Relaxed structures from a DFT study of Re at the Σ5 (210)[001] symmetric tilt grain boundary in bcc Mo

They can include metastable forms and reference structures, such as a clean host or a free molecule. Learned potentials proposed many of the starting structures, and made any amorphous part.

A periodic cell (Mo145Re), relaxed in r2SCAN with the first 21 atoms held:
146
Lattice="12.6031 0 0 0 7.0453 0 0 0 26.1918" pbc="T T T"
Mo 9.452 1.679 0
Mo 4.401 1.765 0.131
Mo 6.965 1.769 0.29
Mo 2.405 4.184 1.033
Mo 5.536 4.225 1.046
Mo 8.645 4.182 1.039
Mo 11.814 4.15 1.012
Mo 0.781 6.439 1.406
Mo 10.29 6.401 1.434
Mo 7.126 6.347 1.508
Mo 3.927 6.376 1.476
Mo 11.779 6.347 24.684
Mo 2.375 6.376 24.716
Mo 5.52 6.439 24.786
Mo 8.614 6.401 24.758
Mo 0.765 4.225 25.146
Mo 3.897 4.184 25.158
Mo 7.091 4.15 25.18
Mo 10.26 4.182 25.152
Mo 11.94 1.769 25.902
Mo 1.901 1.765 26.061
Mo 11.82 1.42 2.278
Mo 2.43 1.41 2.369
Mo 5.533 1.387 2.482
Mo 8.663 1.394 2.453
Mo 0.814 3.526 3.029
Mo 10.243 3.526 3.044
Mo 3.977 3.536 3.072
Mo 7.096 3.529 3.091
Mo 2.382 5.665 3.698
Mo 5.532 5.657 3.744
Mo 8.684 5.655 3.724
Mo 11.838 5.666 3.663
Mo 0.803 0.694 4.404
Mo 10.267 0.691 4.424
Mo 3.951 0.698 4.45
Mo 7.107 0.697 4.469
Mo 2.379 2.834 5.139
Mo 11.832 2.831 5.114
Mo 5.529 2.838 5.198
Mo 8.681 2.832 5.173
Mo 0.806 4.936 5.815
Mo 3.956 4.943 5.849
Mo 10.257 4.935 5.826
Mo 7.106 4.944 5.864
Mo 2.384 0.002 6.531
Mo 11.832 7.044 6.51
Mo 5.529 0.002 6.589
Mo 8.679 0 6.558
Mo 0.803 2.103 7.239
Mo 3.952 2.111 7.273
Mo 7.103 2.112 7.286
Mo 10.256 2.102 7.254
Mo 2.38 4.213 7.927
Mo 11.833 4.208 7.904
Mo 5.532 4.216 7.99
Mo 8.683 4.213 7.955
Mo 0.805 6.349 8.631
Mo 10.246 6.35 8.647
Mo 3.96 6.356 8.677
Mo 7.103 6.355 8.693
Mo 2.381 1.383 9.374
Mo 5.529 1.377 9.436
Mo 8.675 1.379 9.394
Mo 11.829 1.373 9.364
Mo 0.784 3.514 10.013
Mo 10.275 3.51 10.029
Mo 3.933 3.521 10.054
Mo 7.113 3.524 10.068
Re 11.835 5.647 10.596
Mo 2.342 5.648 10.65
Mo 8.743 5.64 10.709
Mo 5.521 5.626 10.827
Mo 0.807 0.695 11.608
Mo 10.236 0.674 11.633
Mo 3.979 0.642 11.665
Mo 7.08 0.617 11.687
Mo 11.831 2.844 12.048
Mo 2.334 2.872 12.053
Mo 5.51 2.897 12.082
Mo 8.707 2.869 12.06
Mo 0.62 5.302 12.822
Mo 10.655 5.309 12.941
Mo 3.108 5.359 13.109
Mo 8.163 5.301 13.204
Mo 5.607 5.278 13.39
Mo 7.067 2.833 14.138
Mo 0.796 2.914 14.106
Mo 3.957 2.863 14.132
Mo 10.202 2.886 14.124
Mo 11.818 0.613 14.494
Mo 2.309 0.655 14.524
Mo 5.485 0.704 14.601
Mo 8.686 0.675 14.555
Mo 0.793 5.636 15.385
Mo 10.172 5.645 15.457
Mo 3.94 5.66 15.551
Mo 7.069 5.664 15.575
Mo 2.364 3.526 16.138
Mo 11.791 3.529 16.122
Mo 5.505 3.522 16.184
Mo 8.625 3.518 16.16
Mo 0.767 1.39 16.758
Mo 3.919 1.397 16.819
Mo 7.071 1.395 16.835
Mo 10.221 1.39 16.788
Mo 2.336 6.362 17.519
Mo 8.653 6.356 17.54
Mo 11.799 6.36 17.496
Mo 5.496 6.355 17.562
Mo 0.771 4.221 18.208
Mo 10.222 4.219 18.23
Mo 3.922 4.219 18.269
Mo 7.073 4.214 18.291
Mo 2.344 2.116 18.919
Mo 8.645 2.109 18.939
Mo 11.795 2.116 18.905
Mo 5.495 2.108 18.958
Mo 0.768 0.006 19.604
Mo 10.22 0.004 19.626
Mo 3.919 0.006 19.659
Mo 7.072 0.004 19.681
Mo 2.345 4.947 20.345
Mo 11.797 4.946 20.326
Mo 5.497 4.939 20.38
Mo 8.648 4.94 20.364
Mo 0.767 2.839 20.994
Mo 10.219 2.837 21.017
Mo 3.917 2.836 21.053
Mo 7.069 2.834 21.082
Mo 2.349 0.7 21.743
Mo 11.796 0.699 21.723
Mo 5.497 0.696 21.788
Mo 8.637 0.695 21.767
Mo 0.77 5.658 22.447
Mo 3.921 5.665 22.494
Mo 7.069 5.67 22.529
Mo 10.22 5.659 22.467
Mo 2.326 3.537 23.122
Mo 8.663 3.531 23.146
Mo 11.811 3.531 23.1
Mo 5.489 3.528 23.163
Mo 0.766 1.388 23.709
Mo 10.24 1.397 23.738
Mo 3.869 1.409 23.821
Mo 7.081 1.423 23.917

A periodic cell (Mo145Re), relaxed in r2SCAN with the first 21 atoms held:
146
Lattice="12.6031 0 0 0 7.0453 0 0 0 26.1918" pbc="T T T"
Mo 9.452 1.679 0
Mo 4.401 1.765 0.131
Mo 6.965 1.769 0.29
Mo 2.405 4.184 1.033
Mo 5.536 4.225 1.046
Mo 8.645 4.182 1.039
Mo 11.814 4.15 1.012
Mo 0.781 6.439 1.406
Mo 10.29 6.401 1.434
Mo 7.126 6.347 1.508
Mo 3.927 6.376 1.476
Mo 11.779 6.347 24.684
Mo 2.375 6.376 24.716
Mo 5.52 6.439 24.786
Mo 8.614 6.401 24.758
Mo 0.765 4.225 25.146
Mo 3.897 4.184 25.158
Mo 7.091 4.15 25.18
Mo 10.26 4.182 25.152
Mo 11.94 1.769 25.902
Mo 1.901 1.765 26.061
Mo 11.816 1.42 2.278
Mo 2.425 1.409 2.372
Mo 5.527 1.387 2.485
Mo 8.658 1.393 2.453
Mo 0.81 3.527 3.03
Mo 10.239 3.526 3.042
Mo 3.971 3.536 3.073
Mo 7.09 3.528 3.09
Mo 2.374 5.665 3.704
Mo 5.522 5.656 3.747
Mo 8.677 5.654 3.723
Mo 11.831 5.666 3.664
Mo 0.796 0.695 4.407
Mo 10.26 0.689 4.42
Mo 3.941 0.697 4.452
Mo 7.097 0.695 4.466
Mo 2.369 2.833 5.147
Mo 11.823 2.829 5.112
Mo 5.516 2.837 5.199
Mo 8.67 2.832 5.167
Mo 0.796 4.934 5.817
Mo 10.248 4.936 5.822
Mo 3.941 4.943 5.853
Mo 7.091 4.944 5.862
Mo 2.365 0 6.549
Mo 11.825 7.045 6.512
Mo 5.509 0.003 6.592
Mo 8.668 0.002 6.558
Mo 0.791 2.104 7.243
Mo 10.246 2.103 7.24
Mo 3.933 2.112 7.275
Mo 7.087 2.109 7.283
Mo 2.362 4.212 7.948
Mo 8.666 4.209 7.939
Mo 11.819 4.208 7.902
Mo 5.511 4.213 7.988
Mo 0.791 6.349 8.644
Mo 10.238 6.351 8.638
Mo 3.937 6.351 8.688
Mo 7.074 6.354 8.683
Mo 2.362 1.381 9.393
Mo 5.506 1.376 9.443
Mo 8.65 1.386 9.403
Mo 11.81 1.389 9.358
Mo 0.761 3.51 10.023
Mo 10.247 3.514 10.013
Mo 3.922 3.517 10.062
Mo 7.096 3.522 10.057
Mo 8.679 5.653 10.648
Mo 11.807 5.662 10.615
Mo 2.314 5.64 10.715
Mo 5.53 5.631 10.819
Mo 0.809 0.676 11.617
Mo 10.188 0.699 11.612
Mo 3.974 0.609 11.687
Re 7.047 0.654 11.656
Mo 11.798 2.827 12.052
Mo 2.329 2.869 12.057
Mo 5.525 2.902 12.078
Mo 8.682 2.885 12.063
Mo 10.385 5.278 12.82
Mo 0.353 5.294 12.95
Mo 7.893 5.436 13.092
Mo 2.844 5.292 13.214
Mo 5.401 5.287 13.383
Mo 3.964 2.833 14.135
Mo 0.827 2.869 14.122
Mo 7.071 2.878 14.128
Mo 10.229 2.901 14.111
Mo 11.803 0.609 14.498
Mo 8.71 0.656 14.522
Mo 2.346 0.676 14.559
Mo 5.56 0.702 14.585
Mo 10.232 5.629 15.383
Mo 0.846 5.644 15.456
Mo 3.957 5.665 15.57
Mo 7.087 5.652 15.55
Mo 8.655 3.519 16.145
Mo 11.828 3.525 16.122
Mo 2.392 3.517 16.154
Mo 5.512 3.52 16.181
Mo 0.791 1.387 16.781
Mo 3.945 1.394 16.826
Mo 7.098 1.392 16.819
Mo 10.249 1.382 16.767
Mo 2.363 6.356 17.531
Mo 8.678 6.357 17.525
Mo 11.817 6.357 17.497
Mo 5.523 6.353 17.559
Mo 0.791 4.217 18.222
Mo 10.243 4.218 18.213
Mo 3.947 4.213 18.279
Mo 7.096 4.214 18.276
Mo 2.364 2.108 18.929
Mo 8.664 2.111 18.929
Mo 11.811 2.114 18.905
Mo 5.518 2.106 18.956
Mo 0.784 0.003 19.616
Mo 10.234 0.002 19.613
Mo 3.942 0.002 19.663
Mo 7.094 0.003 19.673
Mo 11.81 4.945 20.326
Mo 2.361 4.943 20.351
Mo 5.517 4.937 20.378
Mo 8.664 4.94 20.356
Mo 0.779 2.837 21
Mo 10.231 2.836 21.01
Mo 3.934 2.833 21.058
Mo 7.084 2.833 21.075
Mo 2.362 0.696 21.748
Mo 11.805 0.698 21.722
Mo 5.511 0.695 21.787
Mo 8.649 0.695 21.761
Mo 0.779 5.656 22.45
Mo 3.934 5.663 22.497
Mo 7.081 5.67 22.523
Mo 10.23 5.659 22.462
Mo 2.333 3.534 23.125
Mo 8.67 3.531 23.142
Mo 11.817 3.53 23.1
Mo 5.498 3.526 23.162
Mo 0.772 1.388 23.709
Mo 10.245 1.396 23.737
Mo 3.877 1.407 23.823
Mo 7.09 1.422 23.914

A periodic cell (Mo145Re), relaxed in r2SCAN with the first 21 atoms held:
146
Lattice="12.6031 0 0 0 7.0453 0 0 0 26.1918" pbc="T T T"
Mo 9.452 1.679 0
Mo 4.401 1.765 0.131
Mo 6.965 1.769 0.29
Mo 2.405 4.184 1.033
Mo 5.536 4.225 1.046
Mo 8.645 4.182 1.039
Mo 11.814 4.15 1.012
Mo 0.781 6.439 1.406
Mo 10.29 6.401 1.434
Mo 7.126 6.347 1.508
Mo 3.927 6.376 1.476
Mo 11.779 6.347 24.684
Mo 2.375 6.376 24.716
Mo 5.52 6.439 24.786
Mo 8.614 6.401 24.758
Mo 0.765 4.225 25.146
Mo 3.897 4.184 25.158
Mo 7.091 4.15 25.18
Mo 10.26 4.182 25.152
Mo 11.94 1.769 25.902
Mo 1.901 1.765 26.061
Mo 11.812 1.422 2.279
Mo 2.424 1.409 2.366
Mo 5.531 1.388 2.483
Mo 8.661 1.394 2.454
Mo 0.808 3.526 3.03
Mo 3.973 3.534 3.066
Mo 7.094 3.529 3.092
Mo 10.239 3.53 3.05
Mo 2.371 5.663 3.691
Mo 5.527 5.655 3.74
Mo 8.68 5.657 3.729
Mo 11.827 5.669 3.668
Mo 0.792 0.696 4.404
Mo 3.942 0.696 4.442
Mo 10.258 0.694 4.434
Mo 7.104 0.696 4.469
Mo 2.368 2.833 5.13
Mo 11.82 2.833 5.119
Mo 5.524 2.837 5.192
Mo 8.675 2.834 5.183
Mo 0.79 4.938 5.812
Mo 3.947 4.943 5.841
Mo 10.248 4.938 5.834
Mo 7.101 4.944 5.868
Mo 2.36 0.002 6.521
Mo 11.815 0.003 6.519
Mo 5.524 0.002 6.573
Mo 8.68 0.001 6.576
Mo 0.785 2.106 7.236
Mo 3.939 2.105 7.262
Mo 7.096 2.109 7.29
Mo 10.244 2.112 7.265
Mo 2.363 4.209 7.905
Mo 11.816 4.215 7.92
Mo 5.519 4.213 7.967
Mo 8.67 4.215 7.981
Mo 0.784 6.352 8.632
Mo 3.943 6.353 8.654
Mo 7.095 6.353 8.7
Mo 10.232 6.356 8.667
Mo 2.356 1.387 9.361
Mo 5.515 1.375 9.414
Mo 8.667 1.375 9.431
Mo 11.811 1.389 9.37
Mo 0.798 3.518 10.01
Mo 3.914 3.514 10.034
Mo 10.248 3.523 10.049
Mo 7.075 3.523 10.07
Mo 2.366 5.659 10.607
Re 5.461 5.633 10.691
Mo 11.837 5.652 10.653
Mo 8.655 5.625 10.819
Mo 0.766 0.697 11.599
Mo 3.983 0.675 11.639
Mo 7.105 0.612 11.697
Mo 10.195 0.639 11.663
Mo 2.355 2.835 12.051
Mo 5.476 2.902 12.061
Mo 8.671 2.912 12.08
Mo 11.844 2.866 12.054
Mo 0.977 5.275 12.826
Mo 3.56 5.322 12.929
Mo 11.092 5.359 13.11
Mo 6.048 5.351 13.186
Mo 8.59 5.288 13.393
Mo 0.772 2.893 14.11
Mo 3.966 2.895 14.124
Mo 7.104 2.853 14.132
Mo 10.214 2.863 14.131
Mo 2.354 0.611 14.498
Mo 11.856 0.658 14.53
Mo 5.479 0.688 14.557
Mo 8.673 0.711 14.589
Mo 0.771 5.634 15.383
Mo 3.993 5.644 15.456
Mo 10.229 5.66 15.547
Mo 7.098 5.669 15.578
Mo 2.369 3.527 16.126
Mo 11.799 3.524 16.138
Mo 5.533 3.521 16.162
Mo 8.655 3.526 16.18
Mo 0.791 1.386 16.763
Mo 3.936 1.391 16.794
Mo 7.084 1.399 16.832
Mo 10.239 1.396 16.812
Mo 2.364 6.359 17.501
Mo 5.504 6.358 17.545
Mo 11.826 6.361 17.514
Mo 8.661 6.358 17.555
Mo 0.79 4.221 18.207
Mo 3.938 4.22 18.241
Mo 7.083 4.216 18.289
Mo 10.238 4.218 18.258
Mo 2.361 2.118 18.911
Mo 5.505 2.111 18.944
Mo 11.811 2.114 18.916
Mo 8.655 2.108 18.95
Mo 0.79 0.006 19.606
Mo 3.933 0.006 19.639
Mo 10.233 0.005 19.644
Mo 7.075 0.005 19.68
Mo 2.36 4.947 20.338
Mo 11.812 4.947 20.334
Mo 5.504 4.939 20.373
Mo 8.655 4.941 20.369
Mo 0.781 2.841 20.994
Mo 3.927 2.836 21.042
Mo 10.228 2.836 21.029
Mo 7.074 2.835 21.08
Mo 2.36 0.701 21.738
Mo 11.806 0.697 21.728
Mo 5.502 0.698 21.782
Mo 8.641 0.694 21.772
Mo 0.78 5.659 22.448
Mo 3.928 5.668 22.485
Mo 7.073 5.67 22.528
Mo 10.227 5.658 22.474
Mo 2.333 3.54 23.118
Mo 8.666 3.529 23.149
Mo 11.818 3.529 23.103
Mo 5.492 3.53 23.159
Mo 0.773 1.389 23.708
Mo 10.244 1.397 23.741
Mo 3.873 1.409 23.819
Mo 7.081 1.423 23.916

A periodic cell (Mo145Re), relaxed in r2SCAN with the first 21 atoms held:
146
Lattice="12.6031 0 0 0 7.0453 0 0 0 26.1918" pbc="T T T"
Mo 9.452 1.679 0
Mo 4.401 1.765 0.131
Mo 6.965 1.769 0.29
Mo 2.405 4.184 1.033
Mo 5.536 4.225 1.046
Mo 8.645 4.182 1.039
Mo 11.814 4.15 1.012
Mo 0.781 6.439 1.406
Mo 10.29 6.401 1.434
Mo 7.126 6.347 1.508
Mo 3.927 6.376 1.476
Mo 11.779 6.347 24.684
Mo 2.375 6.376 24.716
Mo 5.52 6.439 24.786
Mo 8.614 6.401 24.758
Mo 0.765 4.225 25.146
Mo 3.897 4.184 25.158
Mo 7.091 4.15 25.18
Mo 10.26 4.182 25.152
Mo 11.94 1.769 25.902
Mo 1.901 1.765 26.061
Mo 11.822 1.421 2.276
Mo 2.432 1.409 2.37
Mo 5.535 1.388 2.484
Mo 8.665 1.393 2.452
Mo 0.816 3.526 3.029
Mo 10.245 3.527 3.044
Mo 3.979 3.536 3.072
Mo 7.098 3.529 3.092
Mo 2.384 5.663 3.699
Mo 5.535 5.656 3.743
Mo 8.687 5.655 3.726
Mo 11.839 5.667 3.661
Mo 0.806 0.694 4.404
Mo 3.953 0.697 4.45
Mo 10.269 0.691 4.425
Mo 7.11 0.696 4.47
Mo 2.382 2.833 5.141
Mo 11.835 2.832 5.111
Mo 5.533 2.838 5.198
Mo 8.684 2.832 5.173
Mo 0.81 4.936 5.815
Mo 10.261 4.935 5.826
Mo 3.96 4.944 5.851
Mo 7.111 4.943 5.865
Mo 2.385 0 6.537
Mo 11.832 0.001 6.505
Mo 5.538 0.003 6.582
Mo 8.687 7.044 6.566
Mo 0.806 2.103 7.238
Mo 3.957 2.109 7.275
Mo 7.108 2.112 7.287
Mo 10.259 2.103 7.252
Mo 2.384 4.211 7.929
Mo 11.837 4.21 7.9
Mo 5.536 4.216 7.986
Mo 8.688 4.213 7.962
Mo 0.808 6.349 8.631
Mo 3.971 6.355 8.678
Mo 7.107 6.354 8.695
Mo 10.256 6.35 8.651
Mo 2.383 1.375 9.385
Mo 5.539 1.376 9.43
Mo 8.683 1.382 9.403
Mo 11.83 1.384 9.352
Mo 0.793 3.516 10.011
Mo 10.28 3.512 10.028
Mo 3.935 3.519 10.055
Mo 7.11 3.525 10.07
Re 2.355 5.641 10.626
Mo 11.848 5.659 10.616
Mo 8.738 5.638 10.733
Mo 5.499 5.627 10.807
Mo 0.839 0.699 11.602
Mo 10.232 0.67 11.626
Mo 3.983 0.647 11.674
Mo 7.079 0.607 11.692
Mo 11.841 2.828 12.048
Mo 2.342 2.89 12.054
Mo 5.505 2.903 12.077
Mo 8.706 2.866 12.063
Mo 0.694 5.295 12.8
Mo 10.736 5.277 12.977
Mo 3.188 5.4 13.074
Mo 8.237 5.29 13.238
Mo 5.669 5.287 13.375
Mo 7.069 2.83 14.138
Mo 0.783 2.914 14.105
Mo 3.955 2.886 14.127
Mo 10.196 2.862 14.131
Mo 11.824 0.612 14.495
Mo 2.308 0.653 14.517
Mo 5.468 0.708 14.587
Mo 8.672 0.678 14.573
Mo 0.778 5.632 15.367
Mo 10.171 5.644 15.47
Mo 3.944 5.662 15.544
Mo 7.07 5.665 15.58
Mo 2.357 3.529 16.134
Mo 11.784 3.526 16.123
Mo 5.506 3.524 16.18
Mo 8.623 3.516 16.166
Mo 0.762 1.387 16.753
Mo 3.915 1.399 16.814
Mo 7.066 1.395 16.836
Mo 10.217 1.387 16.796
Mo 2.333 6.364 17.515
Mo 8.648 6.355 17.544
Mo 11.797 6.358 17.497
Mo 5.491 6.356 17.559
Mo 0.768 4.221 18.204
Mo 10.219 4.219 18.234
Mo 3.919 4.22 18.264
Mo 7.069 4.214 18.293
Mo 2.342 2.118 18.917
Mo 8.642 2.108 18.943
Mo 11.793 2.115 18.906
Mo 5.492 2.109 18.955
Mo 0.768 0.006 19.601
Mo 10.218 0.003 19.63
Mo 3.916 0.007 19.655
Mo 7.068 0.004 19.682
Mo 2.343 4.947 20.343
Mo 11.796 4.946 20.326
Mo 5.494 4.939 20.378
Mo 8.646 4.939 20.366
Mo 0.766 2.839 20.993
Mo 10.218 2.836 21.02
Mo 3.915 2.836 21.051
Mo 7.066 2.834 21.082
Mo 2.348 0.7 21.741
Mo 11.795 0.698 21.723
Mo 5.494 0.697 21.787
Mo 8.634 0.694 21.768
Mo 0.769 5.658 22.446
Mo 3.919 5.666 22.492
Mo 7.067 5.67 22.529
Mo 10.219 5.659 22.468
Mo 2.325 3.537 23.12
Mo 8.662 3.53 23.148
Mo 11.81 3.53 23.1
Mo 5.488 3.528 23.162
Mo 0.766 1.388 23.709
Mo 10.239 1.397 23.739
Mo 3.868 1.409 23.82
Mo 7.079 1.422 23.917

A periodic cell (Mo145Re), relaxed in r2SCAN with the first 21 atoms held:
146
Lattice="12.6031 0 0 0 7.0453 0 0 0 26.1918" pbc="T T T"
Mo 9.452 1.679 0
Mo 4.401 1.765 0.131
Mo 6.965 1.769 0.29
Mo 2.405 4.184 1.033
Mo 5.536 4.225 1.046
Mo 8.645 4.182 1.039
Mo 11.814 4.15 1.012
Mo 0.781 6.439 1.406
Mo 10.29 6.401 1.434
Mo 7.126 6.347 1.508
Mo 3.927 6.376 1.476
Mo 11.779 6.347 24.684
Mo 2.375 6.376 24.716
Mo 5.52 6.439 24.786
Mo 8.614 6.401 24.758
Mo 0.765 4.225 25.146
Mo 3.897 4.184 25.158
Mo 7.091 4.15 25.18
Mo 10.26 4.182 25.152
Mo 11.94 1.769 25.902
Mo 1.901 1.765 26.061
Mo 11.816 1.421 2.276
Mo 2.425 1.409 2.37
Mo 5.527 1.388 2.483
Mo 8.659 1.394 2.452
Mo 0.81 3.528 3.032
Mo 10.239 3.526 3.042
Mo 3.971 3.537 3.074
Mo 7.09 3.528 3.09
Mo 2.374 5.667 3.703
Mo 5.522 5.657 3.744
Mo 8.677 5.654 3.72
Mo 11.832 5.667 3.661
Mo 0.797 0.695 4.408
Mo 10.261 0.69 4.422
Mo 3.941 0.699 4.454
Mo 7.097 0.696 4.465
Mo 2.369 2.833 5.146
Mo 11.824 2.831 5.11
Mo 5.517 2.839 5.198
Mo 8.671 2.833 5.169
Mo 0.797 4.935 5.818
Mo 10.248 4.935 5.823
Mo 3.941 4.944 5.854
Mo 7.091 4.944 5.862
Mo 2.366 0.001 6.549
Mo 11.83 0 6.505
Mo 5.506 0.003 6.582
Mo 8.668 -0.001 6.552
Mo 0.792 2.104 7.243
Mo 10.245 2.101 7.246
Mo 3.935 2.113 7.279
Mo 7.087 2.11 7.284
Mo 2.363 4.213 7.95
Mo 8.666 4.211 7.941
Mo 11.819 4.208 7.9
Mo 5.513 4.217 7.985
Mo 10.237 6.349 8.637
Mo 0.79 6.35 8.645
Mo 3.937 6.354 8.688
Mo 7.072 6.357 8.684
Mo 2.359 1.381 9.393
Mo 5.502 1.377 9.43
Mo 8.659 1.376 9.394
Mo 11.816 1.383 9.353
Mo 0.759 3.511 10.023
Mo 10.244 3.515 10.017
Mo 3.927 3.524 10.064
Mo 7.102 3.521 10.061
Re 8.689 5.642 10.634
Mo 11.798 5.657 10.612
Mo 2.307 5.638 10.726
Mo 5.543 5.63 10.806
Mo 0.804 0.674 11.622
Mo 10.2 0.695 11.61
Mo 3.954 0.609 11.684
Mo 7.05 0.645 11.681
Mo 11.797 2.831 12.05
Mo 2.327 2.87 12.057
Mo 5.527 2.905 12.079
Mo 8.691 2.883 12.059
Mo 10.348 5.288 12.809
Mo 0.306 5.297 12.966
Mo 7.853 5.386 13.079
Mo 2.797 5.291 13.233
Mo 5.366 5.29 13.374
Mo 3.954 2.832 14.135
Mo 0.825 2.871 14.123
Mo 7.065 2.879 14.132
Mo 10.235 2.907 14.11
Mo 11.794 0.613 14.495
Mo 8.706 0.651 14.525
Mo 2.34 0.68 14.562
Mo 5.546 0.706 14.588
Mo 10.231 5.629 15.374
Mo 0.839 5.646 15.465
Mo 7.072 5.659 15.547
Mo 3.946 5.666 15.575
Mo 8.651 3.524 16.143
Mo 11.825 3.526 16.123
Mo 2.386 3.519 16.157
Mo 5.504 3.523 16.181
Mo 0.785 1.389 16.785
Mo 3.941 1.397 16.83
Mo 7.094 1.395 16.821
Mo 10.242 1.382 16.762
Mo 2.358 6.357 17.534
Mo 8.673 6.358 17.525
Mo 11.811 6.358 17.498
Mo 5.52 6.355 17.559
Mo 0.786 4.219 18.226
Mo 10.238 4.219 18.212
Mo 3.942 4.215 18.282
Mo 7.092 4.217 18.275
Mo 2.361 2.11 18.931
Mo 8.66 2.113 18.928
Mo 11.806 2.115 18.905
Mo 5.515 2.107 18.956
Mo 0.779 0.005 19.619
Mo 10.229 0.003 19.611
Mo 3.939 0.004 19.665
Mo 7.09 0.005 19.673
Mo 11.806 4.946 20.326
Mo 2.358 4.944 20.352
Mo 5.514 4.938 20.379
Mo 8.66 4.941 20.356
Mo 0.775 2.838 21.002
Mo 10.227 2.837 21.01
Mo 3.931 2.834 21.059
Mo 7.082 2.834 21.074
Mo 2.36 0.696 21.749
Mo 11.802 0.698 21.723
Mo 5.509 0.696 21.787
Mo 8.647 0.696 21.76
Mo 0.777 5.657 22.451
Mo 3.932 5.664 22.498
Mo 7.08 5.671 22.523
Mo 10.227 5.66 22.462
Mo 2.332 3.534 23.125
Mo 8.669 3.532 23.142
Mo 11.816 3.53 23.1
Mo 5.497 3.527 23.162
Mo 0.77 1.388 23.709
Mo 10.243 1.397 23.737
Mo 3.876 1.407 23.824
Mo 7.089 1.423 23.914

A slab (Mo145Re), relaxed in r2SCAN with the first 21 atoms held:
146
Lattice="12.6031 0 0 0 7.0453 0 0 0 38.36" pbc="T T F"
Mo 2.376 6.385 17.696
Mo 5.518 6.445 17.735
Mo 8.611 6.407 17.716
Mo 11.773 6.369 17.674
Mo 0.765 4.234 18.107
Mo 3.894 4.19 18.112
Mo 7.087 4.167 18.13
Mo 10.257 4.192 18.113
Mo 11.947 1.785 18.876
Mo 1.913 1.766 19.008
Mo 9.458 1.677 19.153
Mo 4.397 1.759 19.28
Mo 6.964 1.787 19.431
Mo 2.398 4.194 20.187
Mo 5.528 4.236 20.19
Mo 8.638 4.195 20.188
Mo 11.805 4.174 20.171
Mo 0.776 6.447 20.563
Mo 3.915 6.391 20.597
Mo 7.118 6.372 20.633
Mo 10.282 6.41 20.575
Mo 5.481 4.857 6.5
Mo 8.651 4.856 6.497
Mo 0.769 2.687 7.138
Mo 3.973 2.861 7.112
Mo 7.068 2.866 7.06
Mo 10.164 2.862 7.109
Mo 2.33 0.788 7.702
Mo 5.487 0.782 7.722
Mo 8.652 0.781 7.717
Mo 11.811 0.789 7.699
Mo 7.068 5.634 8.32
Mo 3.934 5.653 8.335
Mo 10.204 5.654 8.33
Mo 0.768 5.745 8.42
Mo 2.342 3.549 9.048
Mo 11.797 3.55 9.044
Mo 5.495 3.526 9.12
Mo 8.643 3.526 9.115
Mo 0.768 1.424 9.794
Mo 3.905 1.412 9.778
Mo 7.068 1.394 9.782
Mo 10.233 1.413 9.771
Mo 2.332 6.346 10.459
Mo 5.48 6.346 10.503
Mo 8.657 6.346 10.497
Mo 11.807 6.346 10.455
Mo 0.768 4.237 11.176
Mo 3.913 4.245 11.189
Mo 7.068 4.247 11.216
Mo 10.225 4.245 11.179
Mo 2.348 2.125 11.891
Mo 5.498 2.125 11.915
Mo 8.638 2.124 11.909
Mo 11.793 2.124 11.885
Mo 0.771 0.015 12.575
Mo 3.927 0.018 12.603
Mo 7.066 0.023 12.628
Mo 10.209 0.017 12.59
Mo 2.347 4.961 13.306
Mo 5.497 4.951 13.329
Mo 8.638 4.952 13.322
Mo 11.793 4.961 13.295
Mo 7.067 2.848 14.026
Mo 0.768 2.854 13.96
Mo 3.921 2.852 13.999
Mo 10.215 2.854 13.978
Mo 2.351 0.711 14.714
Mo 5.496 0.709 14.736
Mo 8.633 0.706 14.724
Mo 11.793 0.71 14.699
Mo 0.769 5.673 15.411
Mo 3.924 5.679 15.441
Mo 10.214 5.673 15.427
Mo 7.066 5.684 15.47
Mo 5.486 3.543 16.111
Mo 8.66 3.545 16.103
Mo 11.808 3.549 16.071
Mo 2.324 3.553 16.086
Mo 0.764 1.405 16.666
Mo 10.239 1.41 16.7
Mo 3.875 1.42 16.77
Mo 7.082 1.431 16.866
Mo 11.808 1.434 21.446
Mo 2.417 1.421 21.525
Mo 5.528 1.409 21.633
Mo 8.655 1.414 21.606
Mo 0.802 3.541 22.179
Mo 7.088 3.549 22.226
Mo 3.967 3.556 22.212
Mo 10.234 3.551 22.195
Mo 11.829 5.685 22.838
Mo 2.368 5.68 22.862
Mo 5.521 5.676 22.888
Mo 8.68 5.677 22.877
Mo 0.795 0.71 23.565
Mo 3.939 0.71 23.58
Mo 7.102 0.713 23.603
Mo 10.264 0.708 23.567
Mo 2.37 2.854 24.3
Mo 5.522 2.863 24.34
Mo 8.681 2.859 24.326
Mo 11.829 2.852 24.282
Mo 0.795 4.945 24.96
Mo 3.941 4.963 24.993
Mo 7.102 4.961 24.993
Mo 10.258 4.958 24.982
Mo 2.364 0.026 25.698
Mo 5.521 0.024 25.72
Mo 8.684 0.023 25.713
Mo 11.832 0.026 25.684
Mo 0.797 2.131 26.39
Mo 3.937 2.122 26.396
Mo 7.102 2.131 26.411
Mo 10.262 2.121 26.39
Mo 11.826 4.25 27.098
Mo 2.371 4.251 27.105
Mo 5.528 4.252 27.129
Mo 8.673 4.251 27.123
Mo 0.796 6.343 27.775
Mo 3.961 6.347 27.834
Mo 7.101 6.335 27.813
Mo 10.238 6.345 27.827
Mo 2.378 1.405 28.541
Mo 5.534 1.421 28.524
Mo 8.669 1.42 28.519
Mo 11.821 1.404 28.536
Mo 0.798 3.53 29.186
Mo 3.952 3.521 29.198
Mo 10.247 3.52 29.193
Mo 7.1 3.571 29.245
Mo 11.814 5.65 29.974
Mo 2.385 5.652 29.978
Mo 5.541 5.693 29.985
Mo 8.658 5.692 29.982
Re 7.101 0.772 30.483
Mo 0.798 0.766 30.568
Mo 3.995 0.801 30.61
Mo 10.205 0.8 30.604
Mo 5.489 2.844 31.197
Mo 8.711 2.843 31.195
Mo 2.359 2.88 31.273
Mo 11.839 2.878 31.271
Mo 3.91 4.874 31.806
Mo 10.291 4.873 31.803
Mo 0.796 4.775 31.854
